Relaxed structures: Te2As2Se

In Te2As2Se, a fraction x of the As atoms was replaced by P. Every composition used one cell of 10 atoms with 4 of these sites, and the atoms and the lattice relaxed.

Te2As2Se (C2/m), relaxed in r2SCAN+D3(BJ) (our DFT code):
{"group": "C2/m", "cell": {"a": 6.84, "b": 3.946, "c": 10.083, "beta": 103.07}, "sites": [["As", "4i", 0.11, 0.5, 0.8303], ["Se", "2a", 0, 0, 0], ["Te", "4i", 0.2222, 0, 0.666]]}

Te2As2Se (C2/m), relaxed in rVV10 (our DFT code):
{"group": "C2/m", "cell": {"a": 7.021, "b": 4.054, "c": 10.071, "beta": 103.39}, "sites": [["As", "4i", 0.1086, 0.5, 0.8248], ["Se", "2a", 0, 0, 0], ["Te", "4i", 0.2197, 0, 0.6575]]}

Te2As2Se (C2/m), relaxed in SCAN+rVV10 (VASP):
{"group": "C2/m", "cell": {"a": 6.826, "b": 3.94, "c": 10.096, "beta": 102.96}, "sites": [["As", "4i", 0.1106, 0.5, 0.8314], ["Se", "2a", 0, 0, 0], ["Te", "4i", 0.2233, 0, 0.6673]]}

Te2As2Se (C2/m), relaxed in LDA (CP2K):
{"group": "C2/m", "cell": {"a": 6.805, "b": 3.925, "c": 9.809, "beta": 103.38}, "sites": [["As", "4i", 0.1099, 0.5, 0.8297], ["Se", "2a", 0, 0, 0], ["Te", "4i", 0.22, 0, 0.6593]]}

Te4As3PSe2 (Cm), relaxed in r2SCAN+D3(BJ) (our DFT code):
{"group": "Cm", "cell": {"a": 19.75, "b": 3.912, "c": 6.797, "beta": 96.7}, "sites": [["As", "2a", 0.0796, 0.5, 0.1982], ["As", "2a", 0.4108, 0, 0.8069], ["As", "2a", 0.4203, 0.5, 0.3046], ["P", "2a", 0.0912, 0, 0.6901], ["Se", "2a", 0.0034, 0.5, 0.5005], ["Se", "2a", 0.4995, 0.5, 0.0016], ["Te", "2a", 0.1652, 0, 0.3959], ["Te", "2a", 0.1653, 0.5, 0.8807], ["Te", "2a", 0.3317, 0.5, 0.6072], ["Te", "2a", 0.3332, 0, 0.1143]]}

Te4As3PSe2 (Cm), relaxed in SCAN+rVV10 (VASP):
{"group": "Cm", "cell": {"a": 19.776, "b": 3.908, "c": 6.788, "beta": 96.68}, "sites": [["As", "2a", 0.0791, 0.5, 0.1975], ["As", "2a", 0.4125, 0, 0.8073], ["As", "2a", 0.4196, 0.5, 0.3064], ["P", "2a", 0.0912, 0, 0.691], ["Se", "2a", 0.0022, 0.5, 0.5002], ["Se", "2a", 0.4995, 0.5, 0.0008], ["Te", "2a", 0.1646, 0, 0.3959], ["Te", "2a", 0.165, 0.5, 0.8799], ["Te", "2a", 0.3328, 0.5, 0.6074], ["Te", "2a", 0.3333, 0, 0.1137]]}

Te2AsPSe (C2/m), relaxed in rVV10 (our DFT code):
{"group": "C2/m", "cell": {"a": 19.621, "b": 3.982, "c": 6.912, "beta": 96.78}, "sites": [["As", "4i", 0.0851, 0.5, 0.1969], ["P", "4i", 0.0879, 0, 0.6928], ["Se", "2a", 0, 0, 0], ["Se", "2d", 0, 0.5, 0.5], ["Te", "4i", 0.1686, 0.5, 0.8796], ["Te", "4i", 0.1693, 0, 0.4011]]}

Te2AsPSe (C2/m), relaxed in SCAN+rVV10 (VASP):
{"group": "C2/m", "cell": {"a": 19.662, "b": 3.876, "c": 6.732, "beta": 96.6}, "sites": [["As", "4i", 0.0817, 0.5, 0.1962], ["P", "4i", 0.0862, 0, 0.6918], ["Se", "2a", 0, 0, 0], ["Se", "2d", 0, 0.5, 0.5], ["Te", "4i", 0.1646, 0.5, 0.878], ["Te", "4i", 0.1651, 0, 0.3998]]}

Te2AsPSe (C2/m), relaxed in LDA (CP2K):
{"group": "C2/m", "cell": {"a": 19.073, "b": 3.86, "c": 6.704, "beta": 96.69}, "sites": [["As", "4i", 0.0839, 0.5, 0.1958], ["P", "4i", 0.0837, 0, 0.6921], ["Se", "2a", 0, 0, 0], ["Se", "2d", 0, 0.5, 0.5], ["Te", "4i", 0.1672, 0.5, 0.8787], ["Te", "4i", 0.1689, 0, 0.4007]]}

Te4AsP3Se2 (Cm), relaxed in rVV10 (our DFT code):
{"group": "Cm", "cell": {"a": 19.861, "b": 3.944, "c": 6.926, "beta": 97.73}, "sites": [["As", "2a", 0.4237, 0.5, 0.2907], ["P", "2a", 0.0742, 0.5, 0.2153], ["P", "2a", 0.1044, 0, 0.7028], ["P", "2a", 0.3972, 0, 0.8029], ["Se", "2a", 0.007, 0.5, 0.4861], ["Se", "2a", 0.4981, 0.5, 0.0095], ["Te", "2a", 0.1652, 0, 0.389], ["Te", "2a", 0.1738, 0.5, 0.8979], ["Te", "2a", 0.3267, 0.5, 0.6044], ["Te", "2a", 0.3298, 0, 0.1013]]}

Te4AsP3Se2 (Cm), relaxed in SCAN+rVV10 (VASP):
{"group": "Cm", "cell": {"a": 19.921, "b": 3.844, "c": 6.732, "beta": 97.6}, "sites": [["As", "2a", 0.4238, 0.5, 0.294], ["P", "2a", 0.0724, 0.5, 0.2169], ["P", "2a", 0.0997, 0, 0.7027], ["P", "2a", 0.4044, 0, 0.8092], ["Se", "2a", 0.0069, 0.5, 0.4875], ["Se", "2a", 0.496, 0.5, 0.0032], ["Te", "2a", 0.1594, 0, 0.3868], ["Te", "2a", 0.1704, 0.5, 0.8928], ["Te", "2a", 0.3328, 0.5, 0.6066], ["Te", "2a", 0.3342, 0, 0.1003]]}

Te2P2Se (C2/m), relaxed in r2SCAN+D3(BJ) (our DFT code):
{"group": "C2/m", "cell": {"a": 6.599, "b": 3.806, "c": 9.899, "beta": 102.92}, "sites": [["P", "4i", 0.1109, 0.5, 0.8358], ["Se", "2a", 0, 0, 0], ["Te", "4i", 0.2242, 0, 0.6743]]}

Te2P2Se (C2/m), relaxed in rVV10 (our DFT code):
{"group": "C2/m", "cell": {"a": 6.766, "b": 3.905, "c": 9.936, "beta": 103.1}, "sites": [["P", "4i", 0.1102, 0.5, 0.8304], ["Se", "2a", 0, 0, 0], ["Te", "4i", 0.2228, 0, 0.6669]]}

Te2P2Se (C2/m), relaxed in SCAN+rVV10 (VASP):
{"group": "C2/m", "cell": {"a": 6.598, "b": 3.807, "c": 9.964, "beta": 102.78}, "sites": [["P", "4i", 0.1111, 0.5, 0.835], ["Se", "2a", 0, 0, 0], ["Te", "4i", 0.2251, 0, 0.6752]]}

Te2P2Se (C2/m), relaxed in LDA (CP2K):
{"group": "C2/m", "cell": {"a": 6.571, "b": 3.79, "c": 9.642, "beta": 103.15}, "sites": [["P", "4i", 0.1116, 0.5, 0.8357], ["Se", "2a", 0, 0, 0], ["Te", "4i", 0.2228, 0, 0.6681]]}
